Relaxed structures from a DFT study of these cases:
- Ge2H6 adsorbed on methylated amorphous SiO2 (a model of SiOCH), with 2.8 Si-CH3 and 1.4 OH per nm²
- the reaction O-H* + Ge2H6 → O-GeH2(GeH3)* + H2 on methylated amorphous SiO2 (a model of SiOCH), with 2.8 Si-CH3 and 1.4 OH per nm²
- the reaction O-H* + Ge2H6 → O-GeH3* + GeH4 on methylated amorphous SiO2 (a model of SiOCH), with 2.8 Si-CH3 and 1.4 OH per nm²

They can include metastable forms and reference structures, such as a clean host or a free molecule. Learned potentials proposed many of the starting structures, and made any amorphous part.

A slab (C4Ge2H26O56Si29), relaxed in r2SCAN+rVV10 with the first 34 atoms held:
117
Lattice="12.0481 0 0 -0.1842 12.0409 0 0 0 30" pbc="T T F"
H 6.495 8.504 6
H 1.397 2.37 6.221
H 5.891 4.253 6.189
H 11.44 11.547 6.236
O 0.269 11.59 6.618
O 0.771 2.226 6.933
O 8.161 3.645 7.092
H 10.634 4.226 7.212
Si 6.606 3.958 7.436
Si 6.571 8.685 7.449
Si 0.771 0.764 7.654
O 7.192 10.182 7.744
H 2.94 4.14 7.884
Si 9.444 3.98 8.027
O 5.941 2.668 8.148
O 7.549 7.546 8.092
O 5.076 8.57 8.086
O 2.237 0.405 8.21
O 6.488 5.182 8.481
O 9.145 0.083 8.704
O 11.695 0.874 8.784
O 9.067 5.368 8.81
O 3.884 10.753 8.875
O 9.703 2.679 8.951
Si 7.654 6.183 8.968
Si 7.948 10.878 9
Si 3.326 0.06 9.346
Si 10.2 1.178 9.301
Si 4.285 9.267 9.312
O 8.806 9.659 9.647
O 2.968 8.441 9.835
O 6.863 11.426 10.101
O 5.329 9.28 10.562
O 2.308 11.819 10.685
Si 3.012 4.297 9.331
O 2.999 5.89 9.481
O 4.473 1.164 9.663
Si 5.367 2.515 9.671
O 4.38 3.745 9.99
O 1.794 3.589 10.137
O 7.301 6.466 10.514
Si 2.841 7.027 10.587
O 6.535 2.627 10.814
O 10.326 1.086 10.903
Si 9.198 9.479 11.213
O 1.4 6.808 11.303
O 11.723 3.263 11.545
O 10.677 10.025 11.48
O 4.128 7.037 11.59
Si 1.295 3.317 11.656
O 9.014 7.966 11.721
Si 7.093 11.468 11.715
Si 10.468 2.328 11.932
O 9.042 3.153 11.877
Si 4.965 8.405 11.919
Si 7.579 2.412 12.042
Si 7.668 7.091 11.952
Si 2.001 0.297 12.127
O 7.936 0.847 12.063
O 8.176 10.352 12.098
O 1.961 1.929 12.202
O 0.312 11.833 12.326
O 6.405 7.968 12.518
O 1.696 4.58 12.622
O 5.863 11.272 12.745
Si 1.158 6.122 12.762
Si 11.44 10.6 12.779
O 3.974 9.259 12.866
O 7.988 5.958 13.031
O 0.292 9.353 13.269
O 2.727 11.628 13.267
O 10.771 1.804 13.417
O 11.704 6.109 13.381
O 7.074 2.754 13.545
H 9.228 3.9 13.749
O 1.934 7.167 13.753
O 10.427 11.231 13.897
Si 3.35 10.287 13.956
H 4.019 2.436 14.33
Si 1.136 8.478 14.345
Si 5.968 11.245 14.411
Si 10.331 0.692 14.51
O 9.165 4.288 14.632
Si 8.492 5.778 14.572
H 7.051 9.103 14.701
H 8.271 10.367 14.724
O 8.792 1.021 14.847
O 6.244 0.721 14.942
Si 7.39 1.867 14.918
Si 11.285 6.495 14.949
O 9.695 6.828 14.935
O 2.263 9.502 14.88
O 4.524 10.731 14.948
H 1.691 3.043 14.965
C 7.265 10.114 15.048
H 6.223 5.465 15.437
O 0.048 7.873 15.375
Ge 3.09 2.749 15.491
C 7.094 6.053 15.73
H 6.809 7.107 15.709
H 11.42 4.199 15.84
O 11.171 0.875 15.88
H 11.988 0.387 16.001
C 11.784 5.182 16.134
H 7.234 10.119 16.14
H 3.599 4.002 16.205
H 0.825 5.149 16.209
H 1.886 11.858 16.434
C 7.232 2.776 16.5
H 6.32 3.374 16.528
H 8.085 3.414 16.71
H 7.355 5.802 16.758
Ge 2.9 0.945 17.057
H 11.395 5.411 17.129
H 7.155 2.023 17.288
H 4.235 0.365 17.497
H 2.138 1.431 18.288

A slab (C4Ge2H26O56Si29), relaxed in r2SCAN+rVV10 with the first 34 atoms held:
117
Lattice="12.0481 0 0 -0.1842 12.0409 0 0 0 30" pbc="T T F"
H 6.495 8.504 6
H 1.397 2.37 6.221
H 5.891 4.253 6.189
H 11.44 11.547 6.236
O 0.269 11.59 6.618
O 0.771 2.226 6.933
O 8.161 3.645 7.092
H 10.634 4.226 7.212
Si 6.606 3.958 7.436
Si 6.571 8.685 7.449
Si 0.771 0.764 7.654
O 7.192 10.182 7.744
H 2.94 4.14 7.884
Si 9.444 3.98 8.027
O 5.941 2.668 8.148
O 7.549 7.546 8.092
O 5.076 8.57 8.086
O 2.237 0.405 8.21
O 6.488 5.182 8.481
O 9.145 0.083 8.704
O 11.695 0.874 8.784
O 9.067 5.368 8.81
O 3.884 10.753 8.875
O 9.703 2.679 8.951
Si 7.654 6.183 8.968
Si 7.948 10.878 9
Si 3.326 0.06 9.346
Si 10.2 1.178 9.301
Si 4.285 9.267 9.312
O 8.806 9.659 9.647
O 2.968 8.441 9.835
O 6.863 11.426 10.101
O 5.329 9.28 10.562
O 2.308 11.819 10.685
Si 3.014 4.301 9.33
O 3.01 5.895 9.475
O 4.473 1.163 9.661
Si 5.365 2.514 9.67
O 4.38 3.744 9.991
O 1.794 3.603 10.142
O 7.303 6.464 10.515
Si 2.846 7.026 10.585
O 6.533 2.623 10.813
O 10.325 1.09 10.904
Si 9.201 9.479 11.212
O 1.403 6.8 11.297
O 11.721 3.271 11.539
O 10.68 10.024 11.48
O 4.131 7.037 11.589
Si 1.293 3.321 11.658
O 9.015 7.966 11.72
Si 7.094 11.467 11.714
Si 10.464 2.339 11.925
O 9.036 3.158 11.869
Si 4.966 8.405 11.92
Si 7.577 2.412 12.039
Si 7.67 7.091 11.951
Si 2 0.296 12.129
O 7.936 0.846 12.07
O 8.177 10.351 12.096
O 1.957 1.93 12.193
O 0.31 11.833 12.329
O 6.406 7.966 12.518
O 1.689 4.578 12.635
O 5.864 11.266 12.741
Si 1.157 6.124 12.759
Si 11.433 10.605 12.784
O 3.976 9.26 12.866
O 7.995 5.959 13.032
O 0.276 9.357 13.288
O 2.731 11.628 13.264
O 10.76 1.825 13.415
O 11.699 6.119 13.37
O 7.075 2.758 13.542
O 1.928 7.173 13.749
H 9.215 3.892 13.759
O 10.396 11.242 13.875
Si 3.351 10.288 13.958
H 3.979 2.394 14.323
Si 1.134 8.484 14.352
Si 5.972 11.239 14.406
Si 10.332 0.695 14.494
O 9.159 4.284 14.641
Si 8.49 5.778 14.575
H 7.071 9.104 14.689
H 8.28 10.378 14.727
O 6.251 0.715 14.933
O 8.8 1.048 14.869
Si 7.383 1.872 14.915
Si 11.29 6.495 14.941
O 9.698 6.819 14.945
O 2.267 9.502 14.881
O 4.531 10.727 14.946
H 1.616 2.77 14.995
C 7.274 10.115 15.043
H 6.218 5.47 15.43
O 0.052 7.863 15.383
Ge 3.051 2.661 15.499
C 7.086 6.061 15.724
H 6.8 7.114 15.688
O 11.287 0.757 15.8
H 11.423 4.189 15.757
H 3.429 4.013 16.11
C 11.798 5.154 16.095
H 7.235 10.113 16.135
H 0.839 5.11 16.156
H 11.24 1.536 16.357
C 7.194 2.785 16.495
H 6.273 3.368 16.507
H 8.031 3.441 16.716
H 2.338 11.702 16.691
H 7.337 5.823 16.758
H 11.416 5.35 17.099
Ge 3.144 0.957 17.185
H 7.114 2.034 17.285
H 4.573 0.697 17.645
H 2.336 1.444 18.389

A slab (C4Ge2H26O56Si29), relaxed in r2SCAN+rVV10 with the first 34 atoms held:
117
Lattice="12.0481 0 0 -0.1842 12.0409 0 0 0 30" pbc="T T F"
H 6.495 8.504 6
H 1.397 2.37 6.221
H 5.891 4.253 6.189
H 11.44 11.547 6.236
O 0.269 11.59 6.618
O 0.771 2.226 6.933
O 8.161 3.645 7.092
H 10.634 4.226 7.212
Si 6.606 3.958 7.436
Si 6.571 8.685 7.449
Si 0.771 0.764 7.654
O 7.192 10.182 7.744
H 2.94 4.14 7.884
Si 9.444 3.98 8.027
O 5.941 2.668 8.148
O 7.549 7.546 8.092
O 5.076 8.57 8.086
O 2.237 0.405 8.21
O 6.488 5.182 8.481
O 9.145 0.083 8.704
O 11.695 0.874 8.784
O 9.067 5.368 8.81
O 3.884 10.753 8.875
O 9.703 2.679 8.951
Si 7.654 6.183 8.968
Si 7.948 10.878 9
Si 3.326 0.06 9.346
Si 10.2 1.178 9.301
Si 4.285 9.267 9.312
O 8.806 9.659 9.647
O 2.968 8.441 9.835
O 6.863 11.426 10.101
O 5.329 9.28 10.562
O 2.308 11.819 10.685
Si 3.013 4.299 9.33
O 3.005 5.893 9.479
O 4.473 1.163 9.663
Si 5.367 2.515 9.671
O 4.38 3.744 9.991
O 1.794 3.597 10.139
O 7.301 6.467 10.514
Si 2.844 7.027 10.587
O 6.535 2.627 10.813
O 10.326 1.087 10.903
Si 9.198 9.48 11.213
O 1.402 6.803 11.3
O 11.723 3.265 11.543
O 10.676 10.028 11.478
O 4.129 7.037 11.59
Si 1.294 3.32 11.657
O 9.015 7.967 11.72
Si 7.093 11.469 11.715
Si 10.468 2.33 11.931
O 9.042 3.153 11.876
Si 4.966 8.405 11.92
Si 7.578 2.412 12.041
Si 7.668 7.091 11.951
Si 2.001 0.298 12.127
O 7.936 0.847 12.064
O 8.175 10.352 12.098
O 1.961 1.931 12.197
O 0.313 11.834 12.328
O 6.405 7.968 12.518
O 1.694 4.579 12.628
O 5.863 11.271 12.745
Si 1.158 6.122 12.762
Si 11.438 10.601 12.779
O 3.974 9.262 12.865
O 7.991 5.958 13.029
O 0.288 9.354 13.27
O 2.728 11.632 13.268
O 10.772 1.807 13.416
O 11.703 6.114 13.377
O 7.074 2.756 13.544
H 9.224 3.898 13.747
O 1.933 7.169 13.751
O 10.425 11.234 13.896
Si 3.35 10.289 13.955
H 3.999 2.479 14.346
Si 1.135 8.48 14.344
Si 5.968 11.246 14.411
Si 10.332 0.695 14.509
O 9.166 4.287 14.63
Si 8.491 5.777 14.572
H 7.056 9.106 14.699
H 8.271 10.375 14.734
O 8.794 1.028 14.847
O 6.246 0.722 14.939
Si 7.389 1.87 14.918
Si 11.285 6.495 14.947
O 9.694 6.826 14.936
O 2.26 9.506 14.878
O 4.524 10.732 14.946
H 1.631 2.91 14.968
C 7.264 10.118 15.05
H 6.224 5.451 15.428
O 0.047 7.873 15.375
Ge 3.047 2.743 15.5
C 7.086 6.052 15.721
H 6.791 7.102 15.682
H 11.423 4.196 15.827
O 11.175 0.876 15.878
H 11.988 0.381 15.996
C 11.787 5.178 16.126
H 7.225 10.118 16.142
H 3.451 4.052 16.177
H 0.828 5.144 16.199
C 7.231 2.777 16.502
H 6.31 3.361 16.538
H 2.006 11.844 16.559
H 8.076 3.428 16.705
H 7.34 5.818 16.754
Ge 3.025 0.964 17.106
H 11.399 5.402 17.122
H 7.172 2.022 17.289
H 4.408 0.44 17.448
H 2.347 1.44 18.387

A slab (C4Ge2H26O56Si29), relaxed in r2SCAN+rVV10 with the first 34 atoms held:
117
Lattice="12.0481 0 0 -0.1842 12.0409 0 0 0 30" pbc="T T F"
H 6.495 8.504 6
H 1.397 2.37 6.221
H 5.891 4.253 6.189
H 11.44 11.547 6.236
O 0.269 11.59 6.618
O 0.771 2.226 6.933
O 8.161 3.645 7.092
H 10.634 4.226 7.212
Si 6.606 3.958 7.436
Si 6.571 8.685 7.449
Si 0.771 0.764 7.654
O 7.192 10.182 7.744
H 2.94 4.14 7.884
Si 9.444 3.98 8.027
O 5.941 2.668 8.148
O 7.549 7.546 8.092
O 5.076 8.57 8.086
O 2.237 0.405 8.21
O 6.488 5.182 8.481
O 9.145 0.083 8.704
O 11.695 0.874 8.784
O 9.067 5.368 8.81
O 3.884 10.753 8.875
O 9.703 2.679 8.951
Si 7.654 6.183 8.968
Si 7.948 10.878 9
Si 3.326 0.06 9.346
Si 10.2 1.178 9.301
Si 4.285 9.267 9.312
O 8.806 9.659 9.647
O 2.968 8.441 9.835
O 6.863 11.426 10.101
O 5.329 9.28 10.562
O 2.308 11.819 10.685
Si 3.014 4.297 9.332
O 3.011 5.892 9.469
O 4.473 1.164 9.663
Si 5.367 2.515 9.67
O 4.383 3.745 9.99
O 1.803 3.596 10.154
O 7.309 6.465 10.516
Si 2.85 7.023 10.581
O 6.539 2.63 10.806
O 10.325 1.085 10.903
Si 9.202 9.484 11.213
O 1.41 6.791 11.293
O 10.679 10.035 11.482
O 11.731 3.253 11.551
O 4.138 7.032 11.582
Si 1.302 3.314 11.671
O 9.022 7.97 11.72
Si 7.091 11.468 11.715
Si 10.47 2.325 11.934
O 9.045 3.152 11.875
Si 4.973 8.399 11.918
Si 7.579 2.415 12.035
Si 7.679 7.091 11.952
Si 2.007 0.294 12.131
O 7.931 0.849 12.06
O 8.176 10.354 12.098
O 1.973 1.928 12.221
O 0.317 11.836 12.339
O 6.413 7.965 12.517
O 1.691 4.573 12.647
O 5.862 11.27 12.745
Si 1.16 6.12 12.757
Si 11.436 10.606 12.787
O 3.986 9.242 12.878
O 8.004 5.962 13.034
O 2.742 11.609 13.249
O 0.278 9.355 13.284
O 10.762 1.804 13.421
O 11.7 6.124 13.359
O 7.065 2.765 13.533
H 9.22 3.891 13.737
O 1.933 7.171 13.743
O 10.417 11.239 13.897
Si 3.353 10.276 13.956
Si 1.133 8.477 14.348
Si 5.957 11.258 14.411
Si 10.304 0.695 14.512
O 9.166 4.274 14.623
Si 8.502 5.768 14.575
H 7.027 9.121 14.743
H 8.262 10.373 14.715
O 8.756 1.004 14.823
O 6.207 0.743 14.925
Si 7.37 1.873 14.905
Si 11.301 6.477 14.94
O 2.262 9.5 14.882
O 9.711 6.803 14.957
O 4.518 10.732 14.952
C 7.259 10.139 15.06
H 3.519 2.11 15.189
H 6.225 5.474 15.43
O 0.058 7.853 15.382
C 7.102 6.049 15.729
H 6.832 7.107 15.713
H 1.93 0.335 15.848
H 11.425 4.164 15.778
O 11.095 0.889 15.905
H 12.024 0.646 15.955
H 0.886 5.058 16.05
C 11.843 5.129 16.065
H 7.244 10.17 16.153
Ge 2.767 1.512 16.368
C 7.24 2.774 16.494
H 6.334 3.379 16.544
H 8.103 3.403 16.694
H 7.358 5.791 16.757
H 1.782 2.545 16.912
H 11.546 5.344 17.094
H 7.174 2.016 17.278
H 5.1 11.863 17.647
Ge 4.187 0.749 18.144
H 4.827 1.951 18.832
H 3.336 0.011 19.173

A slab (C4Ge2H26O56Si29), relaxed in r2SCAN+rVV10 with the first 34 atoms held:
117
Lattice="12.0481 0 0 -0.1842 12.0409 0 0 0 30" pbc="T T F"
H 6.495 8.504 6
H 1.397 2.37 6.221
H 5.891 4.253 6.189
H 11.44 11.547 6.236
O 0.269 11.59 6.618
O 0.771 2.226 6.933
O 8.161 3.645 7.092
H 10.634 4.226 7.212
Si 6.606 3.958 7.436
Si 6.571 8.685 7.449
Si 0.771 0.764 7.654
O 7.192 10.182 7.744
H 2.94 4.14 7.884
Si 9.444 3.98 8.027
O 5.941 2.668 8.148
O 7.549 7.546 8.092
O 5.076 8.57 8.086
O 2.237 0.405 8.21
O 6.488 5.182 8.481
O 9.145 0.083 8.704
O 11.695 0.874 8.784
O 9.067 5.368 8.81
O 3.884 10.753 8.875
O 9.703 2.679 8.951
Si 7.654 6.183 8.968
Si 7.948 10.878 9
Si 3.326 0.06 9.346
Si 10.2 1.178 9.301
Si 4.285 9.267 9.312
O 8.806 9.659 9.647
O 2.968 8.441 9.835
O 6.863 11.426 10.101
O 5.329 9.28 10.562
O 2.308 11.819 10.685
Si 3.014 4.301 9.33
O 3.01 5.895 9.475
O 4.473 1.163 9.661
Si 5.365 2.514 9.67
O 4.38 3.744 9.99
O 1.794 3.603 10.142
O 7.303 6.464 10.515
Si 2.846 7.026 10.586
O 6.533 2.623 10.813
O 10.325 1.09 10.904
Si 9.202 9.479 11.212
O 1.404 6.799 11.296
O 11.72 3.272 11.538
O 10.68 10.024 11.48
O 4.131 7.036 11.589
Si 1.293 3.321 11.658
O 9.016 7.966 11.719
Si 7.094 11.467 11.714
Si 10.465 2.339 11.924
O 9.036 3.158 11.869
Si 4.966 8.405 11.92
Si 7.577 2.411 12.039
Si 7.67 7.091 11.951
Si 2 0.296 12.129
O 7.936 0.846 12.069
O 8.177 10.351 12.096
O 1.956 1.93 12.193
O 0.31 11.832 12.329
O 6.406 7.966 12.518
O 1.687 4.578 12.636
O 5.865 11.266 12.742
Si 1.156 6.124 12.759
Si 11.433 10.604 12.784
O 3.975 9.26 12.866
O 7.997 5.958 13.03
O 0.276 9.356 13.288
O 2.73 11.628 13.265
O 10.762 1.825 13.414
O 11.698 6.12 13.369
O 7.075 2.758 13.543
O 1.927 7.172 13.75
H 9.214 3.892 13.755
O 10.396 11.241 13.876
Si 3.351 10.288 13.958
H 3.969 2.39 14.337
Si 1.133 8.483 14.353
Si 5.972 11.238 14.407
Si 10.334 0.695 14.494
O 9.163 4.285 14.637
Si 8.491 5.778 14.573
H 7.078 9.104 14.681
H 8.282 10.383 14.74
O 6.253 0.714 14.933
O 8.802 1.047 14.868
Si 7.385 1.87 14.915
Si 11.288 6.495 14.94
O 9.697 6.82 14.946
O 2.266 9.502 14.881
O 4.53 10.726 14.946
H 1.606 2.761 15.005
C 7.274 10.114 15.045
H 6.219 5.457 15.42
O 0.053 7.862 15.385
Ge 3.039 2.639 15.515
H 11.436 4.184 15.736
C 7.082 6.055 15.717
H 6.789 7.107 15.677
O 11.292 0.759 15.798
H 3.417 3.982 16.148
C 11.794 5.15 16.09
H 7.224 10.103 16.136
H 0.835 5.117 16.169
H 11.261 1.548 16.342
C 7.2 2.781 16.497
H 6.265 3.343 16.523
H 8.025 3.455 16.706
H 2.306 11.667 16.671
H 7.331 5.822 16.753
H 11.394 5.329 17.091
Ge 3.12 0.913 17.179
H 7.149 2.028 17.287
H 4.547 0.635 17.634
H 2.319 1.389 18.391

A slab (C4Ge2H26O56Si29), relaxed in r2SCAN+rVV10 with the first 34 atoms held:
117
Lattice="12.0481 0 0 -0.1842 12.0409 0 0 0 30" pbc="T T F"
H 6.495 8.504 6
H 1.397 2.37 6.221
H 5.891 4.253 6.189
H 11.44 11.547 6.236
O 0.269 11.59 6.618
O 0.771 2.226 6.933
O 8.161 3.645 7.092
H 10.634 4.226 7.212
Si 6.606 3.958 7.436
Si 6.571 8.685 7.449
Si 0.771 0.764 7.654
O 7.192 10.182 7.744
H 2.94 4.14 7.884
Si 9.444 3.98 8.027
O 5.941 2.668 8.148
O 7.549 7.546 8.092
O 5.076 8.57 8.086
O 2.237 0.405 8.21
O 6.488 5.182 8.481
O 9.145 0.083 8.704
O 11.695 0.874 8.784
O 9.067 5.368 8.81
O 3.884 10.753 8.875
O 9.703 2.679 8.951
Si 7.654 6.183 8.968
Si 7.948 10.878 9
Si 3.326 0.06 9.346
Si 10.2 1.178 9.301
Si 4.285 9.267 9.312
O 8.806 9.659 9.647
O 2.968 8.441 9.835
O 6.863 11.426 10.101
O 5.329 9.28 10.562
O 2.308 11.819 10.685
Si 3.015 4.301 9.331
O 3.016 5.895 9.472
O 4.474 1.163 9.663
Si 5.367 2.515 9.671
O 4.381 3.743 9.991
O 1.798 3.608 10.152
O 7.299 6.47 10.513
Si 2.85 7.025 10.584
O 6.537 2.63 10.812
O 10.327 1.086 10.903
Si 9.201 9.479 11.212
O 1.41 6.791 11.298
O 11.726 3.261 11.548
O 10.681 10.024 11.474
O 4.133 7.037 11.59
Si 1.297 3.32 11.667
O 9.014 7.967 11.721
Si 7.094 11.467 11.715
Si 10.47 2.327 11.933
O 9.044 3.151 11.879
Si 7.665 7.095 11.95
Si 4.964 8.408 11.921
Si 7.579 2.411 12.039
Si 2.006 0.298 12.129
O 7.936 0.847 12.057
O 8.181 10.355 12.098
O 1.968 1.931 12.204
O 0.317 11.833 12.327
O 6.405 7.975 12.519
O 1.687 4.574 12.651
O 5.866 11.267 12.747
Si 1.157 6.121 12.761
Si 11.445 10.597 12.774
O 3.968 9.259 12.865
O 7.979 5.959 13.027
O 0.295 9.349 13.263
O 2.732 11.631 13.27
O 10.773 1.799 13.416
O 11.695 6.128 13.358
O 7.074 2.751 13.542
H 9.211 3.905 13.732
O 1.933 7.167 13.752
O 10.432 11.226 13.892
Si 3.35 10.287 13.96
Si 1.135 8.478 14.345
H 4.048 2.796 14.405
Si 5.967 11.243 14.414
Si 10.323 0.683 14.503
O 9.159 4.289 14.617
Si 8.484 5.778 14.567
H 7.044 9.103 14.717
H 8.273 10.36 14.719
O 8.78 0.992 14.824
O 6.233 0.723 14.938
Si 7.39 1.856 14.911
Si 11.276 6.497 14.93
O 9.686 6.83 14.928
O 2.257 9.508 14.883
O 4.528 10.719 14.95
C 7.268 10.116 15.052
H 1.694 2.55 15.156
H 6.21 5.474 15.416
O 0.044 7.868 15.371
Ge 3.148 2.618 15.62
C 7.086 6.048 15.725
H 6.81 7.105 15.723
H 11.366 4.191 15.794
O 11.132 0.874 15.891
H 12.03 0.544 15.956
H 0.824 5.085 16.075
C 11.783 5.156 16.077
H 7.244 10.13 16.145
H 3.493 1.306 16.316
H 3.211 5.788 16.435
C 7.283 2.764 16.496
H 6.424 3.433 16.525
H 8.183 3.334 16.709
H 7.338 5.774 16.75
H 11.476 5.386 17.099
Ge 3.398 4.454 17.154
H 7.144 2.018 17.282
H 4.783 4.455 17.795
H 2.363 4.359 18.27

A slab (C4H20O56Si29), relaxed in r2SCAN+rVV10 with the first 34 atoms held:
109
Lattice="12.0481 0 0 -0.1842 12.0409 0 0 0 30" pbc="T T F"
H 6.495 8.504 6
H 1.397 2.37 6.221
H 5.891 4.253 6.189
H 11.44 11.547 6.236
O 0.269 11.59 6.618
O 0.771 2.226 6.933
O 8.161 3.645 7.092
H 10.634 4.226 7.212
Si 6.606 3.958 7.436
Si 6.571 8.685 7.449
Si 0.771 0.764 7.654
O 7.192 10.182 7.744
H 2.94 4.14 7.884
Si 9.444 3.98 8.027
O 5.941 2.668 8.148
O 7.549 7.546 8.092
O 5.076 8.57 8.086
O 2.237 0.405 8.21
O 6.488 5.182 8.481
O 9.145 0.083 8.704
O 11.695 0.874 8.784
O 9.067 5.368 8.81
O 3.884 10.753 8.875
O 9.703 2.679 8.951
Si 7.654 6.183 8.968
Si 7.948 10.878 9
Si 3.326 0.06 9.346
Si 10.2 1.178 9.301
Si 4.285 9.267 9.312
O 8.806 9.659 9.647
O 2.968 8.441 9.835
O 6.863 11.426 10.101
O 5.329 9.28 10.562
O 2.308 11.819 10.685
Si 3.013 4.297 9.332
O 3.007 5.891 9.472
O 4.473 1.164 9.663
Si 5.367 2.515 9.67
O 4.383 3.745 9.99
O 1.8 3.595 10.151
O 7.306 6.466 10.515
Si 2.848 7.024 10.582
O 6.538 2.629 10.808
O 10.325 1.084 10.903
Si 9.201 9.482 11.212
O 1.408 6.794 11.295
O 10.681 10.028 11.475
O 11.729 3.254 11.55
O 4.136 7.032 11.582
Si 1.301 3.314 11.669
O 9.018 7.969 11.721
Si 7.092 11.468 11.715
Si 10.469 2.326 11.933
O 9.044 3.152 11.874
Si 4.968 8.402 11.918
Si 7.578 2.415 12.038
Si 7.673 7.092 11.952
Si 2.008 0.295 12.132
O 7.93 0.848 12.063
O 8.18 10.357 12.097
O 1.971 1.928 12.217
O 0.316 11.834 12.333
O 6.408 7.967 12.517
O 1.69 4.574 12.643
O 5.863 11.263 12.743
Si 1.16 6.12 12.758
Si 11.44 10.601 12.777
O 3.973 9.249 12.867
O 7.998 5.961 13.032
O 0.284 9.351 13.275
O 2.734 11.619 13.264
O 10.763 1.801 13.419
O 11.702 6.122 13.363
O 7.069 2.764 13.537
H 9.223 3.894 13.747
O 1.935 7.168 13.748
O 10.42 11.23 13.892
Si 3.354 10.28 13.957
Si 1.136 8.477 14.345
Si 5.963 11.249 14.409
Si 10.309 0.687 14.504
O 9.167 4.283 14.629
Si 8.498 5.775 14.574
H 7.057 9.118 14.71
H 8.275 10.383 14.724
O 8.769 1.014 14.831
O 6.218 0.732 14.923
Si 7.371 1.869 14.907
Si 11.296 6.485 14.94
O 9.706 6.816 14.947
O 2.258 9.506 14.882
O 4.53 10.714 14.949
C 7.271 10.131 15.051
H 6.23 5.464 15.435
O 0.055 7.862 15.378
C 7.099 6.055 15.726
H 6.813 7.109 15.695
H 11.446 4.171 15.769
O 11.13 0.866 15.887
H 11.943 0.374 16.007
H 0.865 5.107 16.13
C 11.822 5.145 16.082
H 7.241 10.139 16.144
C 7.231 2.773 16.494
H 6.319 3.367 16.536
H 8.087 3.411 16.695
H 7.357 5.814 16.757
H 11.458 5.345 17.093
H 7.167 2.017 17.279

A slab (C4H20O56Si29), relaxed in r2SCAN+rVV10 with the first 34 atoms held:
109
Lattice="12.0481 0 0 -0.1842 12.0409 0 0 0 30" pbc="T T F"
H 6.495 8.504 6
H 1.397 2.37 6.221
H 5.891 4.253 6.189
H 11.44 11.547 6.236
O 0.269 11.59 6.618
O 0.771 2.226 6.933
O 8.161 3.645 7.092
H 10.634 4.226 7.212
Si 6.606 3.958 7.436
Si 6.571 8.685 7.449
Si 0.771 0.764 7.654
O 7.192 10.182 7.744
H 2.94 4.14 7.884
Si 9.444 3.98 8.027
O 5.941 2.668 8.148
O 7.549 7.546 8.092
O 5.076 8.57 8.086
O 2.237 0.405 8.21
O 6.488 5.182 8.481
O 9.145 0.083 8.704
O 11.695 0.874 8.784
O 9.067 5.368 8.81
O 3.884 10.753 8.875
O 9.703 2.679 8.951
Si 7.654 6.183 8.968
Si 7.948 10.878 9
Si 3.326 0.06 9.346
Si 10.2 1.178 9.301
Si 4.285 9.267 9.312
O 8.806 9.659 9.647
O 2.968 8.441 9.835
O 6.863 11.426 10.101
O 5.329 9.28 10.562
O 2.308 11.819 10.685
Si 3.014 4.297 9.332
O 3.009 5.892 9.472
O 4.473 1.164 9.663
Si 5.367 2.515 9.67
O 4.383 3.745 9.99
O 1.8 3.595 10.151
O 7.305 6.466 10.515
Si 2.849 7.024 10.582
O 6.538 2.629 10.808
O 10.326 1.085 10.903
Si 9.201 9.481 11.212
O 1.409 6.794 11.296
O 10.68 10.028 11.475
O 11.729 3.255 11.551
O 4.135 7.033 11.584
Si 1.301 3.315 11.669
O 9.017 7.968 11.721
Si 7.093 11.468 11.715
Si 10.469 2.326 11.933
O 9.044 3.153 11.874
Si 4.968 8.403 11.919
Si 7.579 2.414 12.037
Si 7.672 7.092 11.952
Si 2.007 0.295 12.131
O 7.933 0.848 12.062
O 8.18 10.355 12.097
O 1.97 1.928 12.216
O 0.316 11.833 12.332
O 6.408 7.968 12.517
O 1.692 4.574 12.643
O 5.863 11.267 12.743
Si 1.162 6.12 12.758
Si 11.44 10.6 12.777
O 3.973 9.25 12.867
O 7.995 5.962 13.034
O 0.285 9.351 13.274
O 2.734 11.619 13.264
O 10.762 1.801 13.42
O 11.704 6.121 13.364
O 7.07 2.762 13.537
H 9.221 3.896 13.747
O 1.936 7.169 13.747
O 10.421 11.229 13.892
Si 3.354 10.281 13.957
Si 1.137 8.477 14.345
Si 5.963 11.25 14.41
Si 10.31 0.686 14.504
O 9.166 4.285 14.63
Si 8.498 5.777 14.575
H 7.051 9.117 14.707
H 8.274 10.379 14.722
O 8.769 1.012 14.832
O 6.219 0.732 14.926
Si 7.373 1.869 14.909
Si 11.297 6.485 14.94
O 9.707 6.818 14.944
O 2.259 9.505 14.882
O 4.529 10.716 14.949
C 7.268 10.129 15.05
H 6.224 5.493 15.438
O 0.057 7.861 15.378
C 7.105 6.063 15.735
H 6.841 7.122 15.724
H 11.449 4.171 15.766
O 11.133 0.866 15.886
H 11.942 0.369 16.009
H 0.86 5.11 16.143
C 11.817 5.145 16.084
H 7.239 10.136 16.142
C 7.236 2.776 16.494
H 6.338 3.393 16.525
H 8.104 3.395 16.701
H 7.364 5.799 16.76
H 11.443 5.341 17.092
H 7.145 2.023 17.28
